Relaxed point defects in Rb2SrZn2O4 (C2/m)

Each is one defect in a periodic cell, named by the atoms that it adds and removes. Nearby atoms may have rearranged, and its site needn't be the most stable one. Unless it was free, the lattice is the bulk crystal's, which may come from another functional.

One O vacancy (O23Rb12Sr6Zn12, charge +2), loosely relaxed in r2SCAN:
53
Lattice="-6.5158 3.6579 -6.76 -6.2592 3.6579 7.0052 0 10.9738 0" pbc="T T T"
O -5.834 7.332 -4.302
O -5.822 10.95 -4.301
Zn -7.126 5.775 -4.207
Zn -7.038 9.146 -4.243
Zn -7.118 12.5 -4.204
O -7.046 5.35 -2.395
Zn -5.806 7.443 -2.402
Zn -5.791 10.845 -2.395
O -7.032 12.916 -2.392
O -7.052 9.147 -2.317
Zn -6.158 3.65 -2.193
Rb -2.896 1.848 -1.591
Rb -2.884 5.476 -1.597
Rb -2.837 9.117 -1.564
Rb -9.277 7.296 -1.483
Rb -9.258 10.976 -1.483
Rb -9.35 14.629 -1.47
O -4.921 3.654 -0.809
O -4.925 7.328 -0.788
O -4.903 10.949 -0.78
O -11.305 9.132 -0.679
O -11.299 12.786 -0.677
O -11.316 16.478 -0.66
Sr -6.378 5.528 0.161
Sr -6.396 9.143 0.157
Sr -6.369 12.753 0.168
Sr -12.737 14.614 0.207
O -1.393 1.781 0.945
O -1.455 5.492 0.906
O -1.382 9.182 0.951
O -7.852 10.961 1.049
O -7.819 14.63 1.005
O -7.879 7.32 1.051
Rb -3.536 3.677 1.671
Rb -3.552 7.302 1.685
Rb -3.49 10.966 1.741
Rb -9.863 9.189 1.807
Rb -9.855 12.807 1.846
Rb -9.832 16.401 1.804
O -5.684 5.483 2.544
O -5.665 12.804 2.549
Zn -6.868 7.331 2.648
O -5.691 9.142 2.555
Zn -6.838 14.625 2.631
Zn -6.844 10.965 2.651
Zn -5.777 5.509 4.463
Zn -5.777 9.134 4.476
Zn -5.766 12.786 4.468
O -6.949 7.309 4.571
O -6.932 10.978 4.574
O -6.973 14.631 4.557
Sr -6.27 3.662 6.874
Sr -6.234 7.32 6.967

One O vacancy (O23Rb12Sr6Zn12, charge +1, atomic moments summing to 0.5 μB), loosely relaxed in r2SCAN:
53
Lattice="-6.5158 3.6579 -6.76 -6.2592 3.6579 7.0052 0 10.9738 0" pbc="T T T"
O -5.828 7.33 -4.302
O -5.822 10.949 -4.304
Zn -7.062 5.668 -4.185
Zn -7.01 9.141 -4.243
Zn -7.045 12.618 -4.185
Zn -6 3.656 -2.473
Zn -5.849 7.397 -2.386
Zn -5.841 10.892 -2.386
O -7.102 5.42 -2.325
O -7.061 9.147 -2.312
O -7.096 12.858 -2.322
Rb -2.916 1.854 -1.612
Rb -2.905 5.46 -1.618
Rb -2.853 9.129 -1.568
Rb -9.271 7.313 -1.491
Rb -9.27 10.96 -1.479
Rb -9.313 14.629 -1.466
O -4.971 3.657 -0.857
O -4.913 7.321 -0.782
O -4.903 10.957 -0.78
O -11.318 9.133 -0.665
O -11.31 12.788 -0.667
O -11.32 16.474 -0.656
Sr -6.38 5.488 0.115
Sr -6.394 9.14 0.149
Sr -6.368 12.795 0.121
Sr -12.757 14.614 0.229
O -1.463 5.487 0.912
O -1.399 1.797 0.956
O -7.862 7.311 1.044
O -1.393 9.168 0.96
O -7.842 10.978 1.047
O -7.832 14.623 1.042
Rb -3.524 3.661 1.657
Rb -3.518 7.302 1.693
Rb -3.477 10.98 1.734
Rb -9.856 9.184 1.807
Rb -9.85 16.414 1.805
Rb -9.872 12.804 1.851
O -5.677 5.483 2.553
Zn -6.858 7.316 2.642
O -5.677 9.142 2.561
Zn -6.836 10.974 2.647
O -5.665 12.801 2.559
Zn -6.825 14.625 2.644
Zn -5.79 5.498 4.479
Zn -5.788 9.136 4.485
Zn -5.778 12.787 4.483
O -6.949 7.307 4.57
O -6.946 10.974 4.574
O -6.965 14.628 4.576
Sr -6.278 14.631 6.938
Sr -6.254 7.323 6.988

One Rb vacancy (O24Rb11Sr6Zn12, charge -1), loosely relaxed in r2SCAN:
53
Lattice="-6.5158 3.6579 -6.76 -6.2592 3.6579 7.0052 0 10.9738 0" pbc="T T T"
O -5.798 3.66 -4.348
Zn -6.953 5.496 -4.25
O -5.786 7.34 -4.345
Zn -6.952 9.151 -4.262
O -5.772 10.948 -4.336
Zn -6.934 12.784 -4.257
Zn -5.991 3.648 -2.406
Zn -5.924 7.322 -2.403
Zn -5.914 10.964 -2.392
O -7.029 5.517 -2.337
O -7.096 9.149 -2.327
O -7.022 12.764 -2.339
Rb -2.937 1.805 -1.587
Rb -2.919 5.478 -1.62
Rb -2.889 9.164 -1.582
Rb -9.293 7.179 -1.507
Rb -9.289 11.117 -1.518
O -4.95 3.666 -0.81
O -4.925 7.317 -0.796
O -4.929 10.958 -0.774
O -11.3 9.154 -0.674
O -11.401 12.752 -0.679
O -11.389 16.498 -0.639
Sr -0.039 3.65 -0.017
Sr -0.042 10.988 -0.008
Sr -6.452 5.468 0.092
Sr -6.39 9.146 0.11
Sr -6.416 12.814 0.097
O -1.487 1.834 0.943
O -1.475 5.489 0.915
O -1.457 9.136 0.93
O -7.859 7.316 1.023
O -7.851 10.975 1.025
O -7.786 14.627 1.097
Rb -3.512 3.662 1.692
Rb -3.492 7.324 1.685
Rb -9.87 12.858 1.68
Rb -9.858 16.41 1.715
Rb -9.881 9.145 1.797
Rb -3.396 10.961 2.104
O -5.71 9.126 2.546
O -5.647 5.52 2.555
Zn -6.859 7.296 2.627
Zn -6.857 10.979 2.626
O -5.673 12.782 2.569
Zn -6.821 14.644 2.681
Zn -5.795 5.505 4.489
Zn -5.821 9.143 4.465
Zn -5.774 12.774 4.489
O -7.02 7.282 4.555
O -6.994 10.966 4.552
O -6.966 14.664 4.585
Sr -6.237 10.964 6.977

One Sr vacancy (O24Rb12Sr5Zn12, charge -2), loosely relaxed in r2SCAN:
53
Lattice="-6.5158 3.6579 -6.76 -6.2592 3.6579 7.0052 0 10.9738 0" pbc="T T T"
Zn -6.954 5.332 -4.289
O -5.731 7.335 -4.347
Zn -6.905 9.148 -4.279
O -5.717 10.958 -4.347
Zn -6.939 12.943 -4.292
O -5.767 3.66 -4.238
Zn -5.935 7.296 -2.431
Zn -5.889 11.001 -2.431
Zn -5.858 3.65 -2.334
O -7.055 5.479 -2.318
O -7.084 9.158 -2.337
O -7.001 12.809 -2.315
Rb -2.915 5.49 -1.603
Rb -9.27 14.549 -1.582
Rb -2.775 1.754 -1.462
Rb -2.773 9.208 -1.454
Rb -9.232 11.073 -1.529
Rb -9.315 7.306 -1.448
O -4.938 7.328 -0.809
O -11.157 9.31 -0.848
O -4.92 10.955 -0.8
O -11.167 16.309 -0.826
O -4.904 3.663 -0.709
O -11.348 12.798 -0.663
Sr -6.411 5.516 0.104
Sr -6.386 9.142 0.116
Sr -6.347 12.772 0.127
Sr -12.763 14.723 0.236
O -1.417 5.487 0.893
O -7.866 14.621 0.937
O -7.847 7.329 1.032
O -7.829 10.964 1.038
O -1.598 1.98 1.057
O -1.61 8.977 1.078
Rb -9.993 9.08 1.678
Rb -3.453 10.986 1.682
Rb -9.994 16.537 1.691
Rb -3.509 3.742 1.809
Rb -3.541 7.208 1.762
Rb -9.861 12.796 1.837
O -5.772 5.48 2.548
O -5.715 12.807 2.546
O -5.683 9.13 2.565
Zn -6.911 14.636 2.562
Zn -6.88 7.288 2.666
Zn -6.831 10.991 2.661
Zn -5.827 5.34 4.523
Zn -5.862 9.14 4.508
Zn -5.807 12.956 4.516
O -7 14.626 4.466
O -7.053 7.336 4.582
O -7.039 10.951 4.576
Sr -6.257 7.22 6.997

One Sr vacancy (O24Rb12Sr5Zn12, charge -1, atomic moments summing to 0.9 μB), relaxed in r2SCAN:
53
Lattice="-6.5158 3.6579 -6.76 -6.2592 3.6579 7.0052 0 10.9738 0" pbc="T T T"
O -5.747 10.977 -4.351
Zn -6.932 5.361 -4.271
O -5.753 7.317 -4.348
Zn -6.92 9.148 -4.273
Zn -6.921 12.935 -4.275
O -5.804 3.658 -4.234
Zn -5.912 7.307 -2.427
Zn -5.897 10.988 -2.431
Zn -5.872 3.657 -2.323
O -7.056 5.487 -2.317
O -7.081 9.152 -2.337
O -7.032 12.807 -2.319
Rb -2.905 5.489 -1.617
Rb -9.259 14.559 -1.553
Rb -2.788 1.752 -1.486
Rb -9.293 7.311 -1.468
Rb -2.787 9.213 -1.469
Rb -9.229 11.054 -1.516
O -4.923 7.329 -0.807
O -11.188 9.28 -0.843
O -4.927 10.967 -0.803
O -11.199 16.336 -0.82
O -4.893 3.653 -0.721
O -11.343 12.801 -0.665
Sr -6.393 5.503 0.106
Sr -6.383 9.141 0.115
Sr -6.372 12.787 0.123
O -1.426 5.486 0.895
O -7.842 7.32 1.034
O -7.843 10.958 1.036
O -7.874 14.635 0.952
O -1.569 1.95 1.051
O -1.582 9.007 1.072
Rb -3.537 7.231 1.746
Rb -9.983 9.073 1.701
Rb -3.473 10.98 1.697
Rb -9.982 16.536 1.721
Rb -3.506 3.728 1.782
Rb -9.863 12.797 1.85
O -5.736 5.483 2.549
O -5.711 12.798 2.546
O -5.685 9.137 2.569
Zn -6.891 14.631 2.553
Zn -6.869 7.302 2.66
Zn -6.855 10.979 2.656
Zn -5.849 5.352 4.504
Zn -5.855 9.139 4.505
Zn -5.834 12.927 4.5
O -6.964 14.628 4.463
O -7.023 7.311 4.579
O -7.016 10.971 4.577
Sr -6.26 7.259 6.998
Sr -6.257 11.028 6.997

One Zn vacancy (O24Rb12Sr6Zn11, charge -2), loosely relaxed in r2SCAN:
53
Lattice="-6.5158 3.6579 -6.76 -6.2592 3.6579 7.0052 0 10.9738 0" pbc="T T T"
Sr -6.557 7.295 -6.69
Sr -6.518 10.998 -6.72
O -5.732 3.629 -4.461
O -5.642 7.443 -4.353
O -5.654 10.897 -4.355
Zn -6.82 9.166 -4.273
Zn -6.901 5.199 -4.121
Zn -6.908 13.024 -4.148
Zn -6.036 7.327 -2.441
Zn -6.042 10.963 -2.435
O -7.317 12.532 -2.352
O -7.301 5.749 -2.345
O -7.16 9.145 -2.329
Rb -2.939 9.135 -1.7
Rb -3.008 1.924 -1.594
Rb -9.209 14.628 -1.562
Rb -2.973 5.408 -1.537
Rb -9.357 10.908 -1.429
Rb -9.318 7.368 -1.319
O -4.925 7.343 -0.858
O -4.929 10.95 -0.862
O -11.394 9.145 -0.664
O -11.345 12.809 -0.68
O -11.331 16.444 -0.719
O -4.692 3.647 -0.274
Sr -6.292 5.409 -0.024
Sr -0.048 10.958 -0.031
Sr -6.32 12.891 -0.042
Sr -6.384 9.135 0.092
O -1.429 5.511 0.935
O -1.408 1.782 1.007
O -7.829 7.314 1.028
O -1.448 9.162 0.979
O -7.823 10.961 0.999
O -7.833 14.654 0.962
Rb -3.544 11.023 1.628
Rb -3.447 7.299 1.738
Rb -9.792 12.821 1.746
Rb -9.859 16.458 1.826
Rb -9.884 9.142 1.898
Rb -3.34 3.646 2.028
O -5.714 12.782 2.534
Zn -6.788 14.64 2.546
O -5.684 5.505 2.562
Zn -6.814 7.296 2.609
O -5.662 9.143 2.557
Zn -6.836 10.979 2.601
Zn -5.868 5.484 4.488
Zn -5.863 9.144 4.497
O -7.005 10.963 4.548
Zn -5.833 12.792 4.456
O -6.998 14.629 4.499
O -7.003 7.321 4.556

One Zn vacancy (O24Rb12Sr6Zn11, charge -1, atomic moments summing to 0.8 μB), loosely relaxed in r2SCAN:
53
Lattice="-6.5158 3.6579 -6.76 -6.2592 3.6579 7.0052 0 10.9738 0" pbc="T T T"
Sr -6.546 7.29 -6.697
Sr -6.511 11.004 -6.727
O -5.739 3.629 -4.433
O -5.662 7.436 -4.356
O -5.68 10.914 -4.356
Zn -6.831 9.17 -4.283
Zn -6.914 5.197 -4.113
Zn -6.921 13.012 -4.143
Zn -6.033 7.336 -2.443
Zn -6.036 10.963 -2.432
O -7.301 5.75 -2.326
O -7.154 9.146 -2.331
O -7.296 12.546 -2.323
Rb -2.939 9.132 -1.682
Rb -2.931 1.843 -1.617
Rb -2.906 5.477 -1.567
Rb -9.226 14.629 -1.597
Rb -9.364 10.917 -1.479
Rb -9.323 7.368 -1.325
O -4.931 7.324 -0.846
O -4.935 10.969 -0.844
O -11.384 9.141 -0.673
O -11.335 12.806 -0.674
O -11.325 16.451 -0.722
O -4.646 3.648 -0.309
Sr -6.393 5.49 0.011
Sr -0.037 10.957 -0.023
Sr -6.417 12.811 0.004
Sr -6.379 9.133 0.087
O -1.447 5.504 0.922
O -1.421 1.786 1.01
O -7.818 7.3 1.025
O -1.441 9.159 0.976
O -7.825 10.969 0.989
O -7.821 14.653 0.952
Rb -3.53 11.006 1.648
Rb -3.438 7.308 1.746
Rb -9.829 12.823 1.766
Rb -9.888 16.459 1.826
Rb -9.896 9.146 1.889
Rb -3.277 3.636 2.047
O -5.667 5.491 2.542
O -5.708 12.796 2.524
Zn -6.802 7.306 2.615
O -5.672 9.145 2.559
Zn -6.844 10.967 2.603
Zn -6.797 14.64 2.551
Zn -5.856 5.485 4.479
Zn -5.837 9.146 4.5
O -7.004 10.966 4.54
Zn -5.83 12.793 4.457
O -7.011 14.637 4.495
O -6.999 7.312 4.552

One interstitial O atom (O25Rb12Sr6Zn12, charge -2), relaxed in r2SCAN:
55
Lattice="-6.5158 3.6579 -6.76 -6.2592 3.6579 7.0052 0 10.9738 0" pbc="T T T"
O -6.061 3.632 -4.293
O -5.738 7.393 -4.308
O -5.778 10.922 -4.331
Zn -6.912 9.143 -4.237
Zn -7.073 12.802 -4.178
Zn -7.009 5.473 -4.146
Zn -5.081 3.651 -2.663
Zn -6.005 7.357 -2.351
Zn -6.005 10.927 -2.378
O -7.253 5.755 -2.284
O -7.127 9.14 -2.282
O -7.304 12.506 -2.313
Rb -2.946 9.111 -1.619
Rb -9.186 14.638 -1.587
Rb -2.793 1.737 -1.519
Rb -2.81 5.589 -1.493
Rb -9.339 7.358 -1.453
Rb -9.315 10.893 -1.408
O -4.939 3.651 -0.796
O -4.928 7.332 -0.765
O -4.922 10.961 -0.807
O -11.394 9.11 -0.702
O -11.274 12.838 -0.673
O -11.323 16.462 -0.706
Sr -0.024 10.956 -0.015
Sr -6.412 12.817 0.002
Sr -6.383 5.487 0.117
Sr -6.348 9.13 0.236
Sr -12.741 10.994 0.247
Sr -12.767 14.632 0.242
O -1.368 1.867 0.933
O -1.441 5.487 0.941
O -1.484 9.11 0.911
O -7.826 7.323 1.031
O -7.837 10.988 1.046
O -7.836 14.613 1.003
Rb -3.439 11.057 1.643
Rb -3.425 3.614 1.687
Rb -9.954 16.354 1.727
Rb -3.577 7.312 1.821
Rb -9.97 9.235 1.752
Rb -9.817 12.83 1.858
O -5.51 5.219 2.518
O -5.45 9.447 2.548
O -5.629 12.814 2.518
Zn -6.745 11.03 2.613
Zn -6.761 14.594 2.59
Zn -7.686 7.321 2.898
O -9.512 7.313 3.621
Zn -5.743 5.518 4.375
Zn -5.686 9.155 4.414
O -6.7 7.349 4.526
Zn -5.856 12.808 4.473
O -7.03 14.551 4.544
O -6.979 11.021 4.568

One interstitial O atom (O25Rb12Sr6Zn12, charge -1, atomic moments summing to 0.9 μB), relaxed in r2SCAN:
55
Lattice="-6.5158 3.6579 -6.76 -6.2592 3.6579 7.0052 0 10.9738 0" pbc="T T T"
Sr -6.508 7.337 -6.744
O -5.952 3.642 -4.295
O -5.761 7.374 -4.309
O -5.783 10.931 -4.332
Zn -6.926 9.151 -4.23
Zn -7.045 12.778 -4.186
Zn -6.996 5.493 -4.142
Zn -5.115 3.651 -2.637
Zn -5.989 7.36 -2.35
Zn -5.99 10.926 -2.377
O -7.21 5.725 -2.275
O -7.118 9.141 -2.28
O -7.238 12.551 -2.314
Rb -2.933 9.121 -1.614
Rb -9.176 14.63 -1.579
Rb -2.797 1.705 -1.492
Rb -2.814 5.623 -1.476
Rb -9.33 7.358 -1.473
Rb -9.306 10.922 -1.446
O -4.903 3.654 -0.817
O -4.935 7.336 -0.753
O -4.92 10.954 -0.795
O -11.395 9.145 -0.722
O -11.306 12.813 -0.686
O -11.311 16.455 -0.711
Sr -6.406 12.808 0.019
Sr -6.383 5.484 0.119
Sr -6.356 9.144 0.216
O -1.451 5.493 0.948
O -1.452 9.139 0.92
O -1.368 1.831 0.955
O -7.843 10.999 1.03
O -7.831 14.609 0.989
O -7.856 7.32 1.055
Rb -3.429 3.618 1.708
Rb -9.965 9.265 1.728
Rb -3.454 11.027 1.679
Rb -9.941 16.327 1.716
Rb -3.581 7.32 1.815
Rb -9.831 12.826 1.851
O -5.554 5.244 2.512
O -5.525 9.403 2.548
O -5.639 12.809 2.512
Zn -6.772 11.03 2.611
Zn -6.776 14.584 2.584
Zn -7.65 7.324 2.877
O -9.511 7.316 3.623
Zn -5.77 5.479 4.378
Zn -5.714 9.182 4.419
O -6.807 7.337 4.531
Zn -5.827 12.8 4.461
O -7.003 14.568 4.543
O -6.975 11.022 4.567
Sr -6.254 10.971 7
Sr -6.255 14.618 6.977

One interstitial Rb atom (O24Rb13Sr6Zn12, charge +1), relaxed in r2SCAN:
55
Lattice="-6.5158 3.6579 -6.76 -6.2592 3.6579 7.0052 0 10.9738 0" pbc="T T T"
O -5.793 3.636 -4.325
O -5.769 7.311 -4.293
O -5.774 10.979 -4.313
Zn -6.921 12.789 -4.267
Zn -6.913 5.49 -4.212
Zn -6.934 9.14 -4.212
Zn -6.1 3.644 -2.358
Zn -5.921 7.329 -2.374
Zn -5.915 10.955 -2.388
O -7.123 5.458 -2.288
O -7.091 9.139 -2.296
O -7.116 12.8 -2.329
Rb -2.904 9.122 -1.625
Rb -9.312 14.57 -1.566
Rb -9.269 7.305 -1.507
Rb -9.273 11 -1.549
Rb -2.855 5.756 -1.247
Rb -2.825 12.486 -1.23
O -4.843 3.652 -0.909
O -4.947 10.907 -0.775
O -4.97 7.337 -0.748
O -11.329 9.141 -0.731
O -11.325 16.441 -0.745
O -11.312 12.792 -0.648
Sr -0.024 3.656 -0.007
Sr -6.369 5.475 0.118
Sr -6.414 9.132 0.136
Sr -6.333 12.785 0.102
Sr -12.719 7.296 0.249
Sr -12.763 14.622 0.24
O -1.429 9.137 0.89
O -1.41 1.81 0.976
O -1.425 5.491 0.974
O -7.804 11.006 1.015
O -7.774 14.584 0.975
O -7.904 7.288 1.143
Rb -9.922 9.419 1.493
Rb -9.893 16.153 1.459
Rb -3.471 3.646 1.745
Rb -3.434 7.351 1.798
Rb -3.473 10.92 1.792
Rb -9.839 12.794 1.862
O -5.625 5.486 2.527
O -5.658 12.783 2.531
Zn -6.65 7.307 2.594
O -5.631 9.123 2.569
Zn -6.836 10.966 2.629
Zn -6.834 14.6 2.607
Rb -9.499 7.263 3.625
Zn -5.818 12.794 4.444
Zn -5.824 5.462 4.452
Zn -5.821 9.134 4.51
O -6.978 14.627 4.528
O -6.947 7.317 4.564
O -6.971 10.944 4.553

One interstitial Sr atom (O24Rb12Sr7Zn12, charge +2), relaxed in r2SCAN:
55
Lattice="-6.5158 3.6579 -6.76 -6.2592 3.6579 7.0052 0 10.9738 0" pbc="T T T"
O -5.662 3.679 -4.485
Zn -6.865 5.518 -4.296
O -5.719 7.309 -4.313
O -5.76 10.966 -4.326
Zn -6.941 12.743 -4.293
Zn -6.906 9.157 -4.242
Zn -5.946 3.67 -2.506
O -7.084 5.469 -2.381
Zn -5.895 7.309 -2.39
Zn -5.92 10.966 -2.389
O -7.06 12.83 -2.385
Rb -9.211 7.281 -2.307
O -7.076 9.132 -2.321
Rb -3.018 9.082 -1.671
Rb -9.286 10.938 -1.464
Rb -9.296 14.649 -1.472
Rb -2.965 1.944 -1.343
Rb -2.846 5.526 -1.299
O -4.986 3.711 -0.88
O -4.977 7.298 -0.753
O -4.933 10.968 -0.782
O -11.349 8.984 -0.699
O -11.327 12.799 -0.727
O -11.346 16.616 -0.671
Sr -0.506 10.974 -0.098
Sr -6.479 5.49 0.068
Sr -6.435 9.144 0.119
Sr -6.411 12.816 0.051
Sr -12.731 14.642 0.234
Sr -12.698 10.961 0.252
Sr -10.334 7.319 0.627
O -1.382 5.47 0.939
O -1.502 9.085 0.922
O -1.504 1.893 0.98
O -7.821 11.008 1.045
O -7.839 14.614 1.011
O -8.027 7.308 1.119
Rb -3.596 3.733 1.459
Rb -9.878 12.803 1.693
Rb -3.51 7.325 1.769
Rb -3.547 10.927 1.818
O -5.713 5.49 2.534
O -5.769 9.112 2.545
Zn -6.846 7.292 2.642
Rb -9.534 9.561 2.616
Zn -6.756 11.056 2.613
O -5.599 12.847 2.56
Zn -6.74 14.592 2.566
Rb -9.56 16.004 2.598
Zn -5.9 5.459 4.474
Zn -5.835 9.134 4.463
O -6.965 11.027 4.546
Zn -5.875 12.85 4.496
O -7.112 14.643 4.487
O -7.004 7.265 4.588

One interstitial Zn atom (O24Rb12Sr6Zn13, charge +2), relaxed in r2SCAN:
55
Lattice="-6.5158 3.6579 -6.76 -6.2592 3.6579 7.0052 0 10.9738 0" pbc="T T T"
O -5.926 7.394 -4.304
Zn -7.09 9.11 -4.253
O -5.934 10.884 -4.304
Zn -7.117 5.727 -4.163
Zn -7.096 12.587 -4.173
O -4.317 3.683 -3.709
Zn -5.933 7.401 -2.369
Zn -5.914 10.828 -2.39
O -6.937 12.964 -2.378
Zn -5.692 3.688 -2.338
O -6.964 5.394 -2.34
O -7.196 9.135 -2.297
Rb -2.933 9.136 -1.584
Rb -9.373 10.997 -1.614
Rb -9.228 14.599 -1.553
Rb -3.07 5.576 -1.505
Rb -3.032 1.766 -1.447
Rb -9.27 7.311 -1.333
O -11.424 9.164 -0.777
O -5.007 10.901 -0.77
O -5.058 7.371 -0.723
O -11.397 12.785 -0.718
O -11.335 16.443 -0.723
O -4.953 3.681 -0.551
Sr -0.164 3.676 -0.151
Sr -0.054 7.283 -0.034
Sr -6.421 12.81 0.074
Sr -6.425 5.452 0.175
Sr -6.492 9.167 0.176
O -1.506 5.477 0.869
O -1.371 1.757 0.974
O -1.356 9.206 0.954
O -7.914 11.009 1.017
O -7.904 14.604 1.022
O -7.894 7.329 1.4
Rb -3.412 7.333 1.567
Rb -10.117 9.474 1.587
Rb -3.53 10.991 1.698
Rb -10.067 16.133 1.66
Rb -3.545 3.66 1.818
Rb -9.999 12.791 1.771
O -5.516 5.56 2.531
O -5.769 12.786 2.536
Zn -6.286 7.339 2.639
O -5.525 9.133 2.551
Zn -7.013 11.098 2.63
Zn -7.009 14.468 2.633
Zn -8.728 7.335 3.148
Zn -5.853 5.326 4.389
O -7.276 7.3 4.433
Zn -5.794 9.339 4.428
Zn -5.764 12.773 4.444
O -7.003 10.99 4.533
O -7.016 14.604 4.534
Sr -6.259 14.629 6.924

O in place of one Rb atom (O25Rb11Sr6Zn12, charge -1), loosely relaxed in r2SCAN:
54
Lattice="-6.5158 3.6579 -6.76 -6.2592 3.6579 7.0052 0 10.9738 0" pbc="T T T"
O -5.789 3.659 -4.396
O -5.746 7.328 -4.386
O -5.757 10.924 -4.399
Zn -6.908 5.522 -4.289
Zn -6.939 9.128 -4.322
Zn -6.906 12.749 -4.339
Rb -9.577 14.588 -3.216
Zn -5.961 3.629 -2.46
Zn -5.935 10.947 -2.489
O -7.058 5.487 -2.385
Zn -5.923 7.323 -2.45
O -7.105 9.1 -2.387
O -7.094 12.793 -2.42
Rb -2.893 5.485 -1.639
Rb -2.933 9.143 -1.555
Rb -2.926 1.777 -1.518
Rb -9.278 7.188 -1.502
Rb -9.237 10.957 -1.514
O -4.925 3.645 -0.874
O -4.964 10.953 -0.907
O -4.924 7.29 -0.846
O -11.333 12.635 -0.786
O -11.325 9.105 -0.695
O -10.406 15.601 -0.7
O -11.453 16.68 -0.725
Sr -6.441 5.44 0.026
Sr -0.151 11.03 0.019
Sr -6.321 9.147 0.08
Sr -6.352 12.782 0.072
Sr -12.59 14.589 0.15
O -1.416 5.498 0.832
O -1.373 9.061 0.825
O -1.472 1.863 0.933
O -7.817 7.31 0.978
O -7.792 10.951 1.008
O -7.734 14.604 1.049
Rb -3.447 7.361 1.635
Rb -9.823 12.879 1.574
Rb -3.487 3.615 1.661
Rb -9.848 9.14 1.771
Rb -9.797 16.433 1.839
O -5.622 5.493 2.533
O -5.677 9.098 2.516
O -5.585 12.767 2.532
Zn -6.824 7.265 2.576
Zn -6.717 10.949 2.572
Zn -6.77 14.668 2.62
Zn -5.808 9.038 4.413
Zn -6.022 12.816 4.408
Zn -5.772 5.503 4.459
O -7.022 7.245 4.507
O -6.941 10.992 4.525
O -7 14.618 4.54
Sr -6.274 7.287 6.96

O in place of one Rb atom (O25Rb11Sr6Zn12, charge -3), relaxed in r2SCAN:
54
Lattice="-6.5158 3.6579 -6.76 -6.2592 3.6579 7.0052 0 10.9738 0" pbc="T T T"
Sr -6.56 14.649 -6.667
Sr -6.505 7.288 -6.594
Sr -6.486 10.975 -6.628
O -5.726 3.658 -4.327
O -5.464 7.591 -4.339
O -5.532 10.741 -4.347
Zn -6.788 9.142 -4.23
Zn -7.45 5.159 -4.054
Zn -7.425 13.147 -4.06
O -8.318 14.642 -3.134
Zn -6.214 3.666 -2.39
Zn -5.778 7.393 -2.439
Zn -5.829 10.908 -2.448
O -6.884 5.808 -2.312
O -7.127 9.13 -2.285
O -6.919 12.506 -2.294
Rb -2.895 9.169 -1.665
Rb -2.988 1.836 -1.604
Rb -2.93 5.458 -1.553
Rb -9.281 7.104 -1.49
Rb -9.29 11.142 -1.534
O -5.025 3.667 -0.833
O -4.891 10.911 -0.762
O -4.836 7.376 -0.727
O -11.295 9.15 -0.627
O -11.449 12.733 -0.623
O -11.434 16.507 -0.584
Sr -6.425 5.508 0.076
Sr -6.422 9.127 0.081
Sr -6.416 12.808 0.071
O -1.543 1.878 0.932
O -1.499 9.111 0.922
O -1.486 5.471 1.013
O -7.825 10.956 1.036
O -7.884 7.302 1.062
O -7.729 14.682 1.106
Rb -9.774 12.9 1.55
Rb -3.538 3.672 1.745
Rb -3.487 7.344 1.757
Rb -3.68 10.941 1.78
Rb -9.942 16.407 1.808
Rb -9.944 9.158 1.895
O -5.631 5.549 2.609
O -5.791 9.103 2.603
O -5.74 12.801 2.624
Zn -6.876 7.287 2.665
Zn -6.906 10.96 2.673
Zn -6.826 14.663 2.721
Zn -5.845 9.139 4.53
Zn -5.772 12.728 4.537
Zn -5.832 5.524 4.56
O -7.048 7.266 4.612
O -7.016 10.961 4.6
O -6.991 14.717 4.627

O in place of one Rb atom (O25Rb11Sr6Zn12, charge -2, atomic moments summing to 0.9 μB), loosely relaxed in r2SCAN:
54
Lattice="-6.5158 3.6579 -6.76 -6.2592 3.6579 7.0052 0 10.9738 0" pbc="T T T"
Sr -6.517 3.676 -6.72
Sr -6.494 10.985 -6.669
Sr -6.536 7.278 -6.627
O -5.551 7.57 -4.352
O -5.71 3.647 -4.323
Zn -6.855 9.14 -4.252
O -5.614 10.771 -4.348
Zn -7.338 5.137 -4.053
Zn -7.282 13.115 -4.101
O -8.166 14.567 -3.005
Zn -5.816 7.413 -2.45
Zn -5.854 10.866 -2.45
Zn -6.072 3.673 -2.374
O -6.906 5.776 -2.316
O -7.131 9.144 -2.291
O -6.908 12.529 -2.317
Rb -2.976 1.831 -1.578
Rb -2.94 5.474 -1.569
Rb -2.89 9.176 -1.624
Rb -9.294 7.157 -1.477
Rb -9.308 11.142 -1.514
O -5.003 3.664 -0.794
O -4.882 7.376 -0.762
O -4.936 10.939 -0.78
O -11.301 9.163 -0.642
O -11.459 12.738 -0.628
O -11.418 16.497 -0.614
Sr -6.435 5.515 0.101
Sr -6.441 9.135 0.104
Sr -6.438 12.81 0.114
O -1.536 1.804 1.002
O -1.509 5.481 0.974
O -1.488 9.152 0.952
O -7.839 10.965 1.04
O -7.888 7.306 1.06
O -7.745 14.679 1.102
Rb -9.792 12.889 1.592
Rb -3.541 3.676 1.746
Rb -3.512 7.338 1.734
Rb -3.676 10.932 1.833
Rb -9.924 16.396 1.788
Rb -9.933 9.183 1.879
O -5.641 5.545 2.592
O -5.789 9.109 2.594
O -5.731 12.802 2.608
Zn -6.885 7.288 2.666
Zn -6.909 10.963 2.672
Zn -6.839 14.667 2.719
Zn -5.824 5.537 4.537
Zn -5.858 9.138 4.52
Zn -5.785 12.733 4.518
O -7.055 7.271 4.608
O -7.026 10.969 4.598
O -6.991 14.716 4.623
